Relaxed point defects in MgIrGa3 (Pm-3m)

Each is one defect in a periodic cell, named by the atoms that it adds and removes. Nearby atoms may have rearranged, and its site needn't be the most stable one. Unless it was free, the lattice is the bulk crystal's, which may come from another functional.

One interstitial H atom (Ga9HIr3Mg3), relaxed in r2SCAN with the lattice free:
16
Lattice="0.0009 -0.0007 5.5346 6.9558 -0.7775 5.5334 -0.7606 6.6983 5.5356" pbc="T T T"
Ir 0.349 0 2.758
Ga 1.141 1.953 4.225
H 2.751 0.369 5.525
Mg 3.615 2.293 5.525
Ga 1.142 1.953 6.827
Ga 0.927 5.076 6.81
Ga 5.478 0.523 6.898
Mg 3.055 0.3 8.293
Mg 6.055 2.743 8.292
Ga 2.828 3.44 8.293
Ga 5.478 0.523 9.686
Ga 4.892 4.605 9.761
Ga 0.927 5.076 9.777
Ir 6.269 2.657 11.06
Ir 3.049 5.838 11.061
Ga 4.893 4.604 12.359
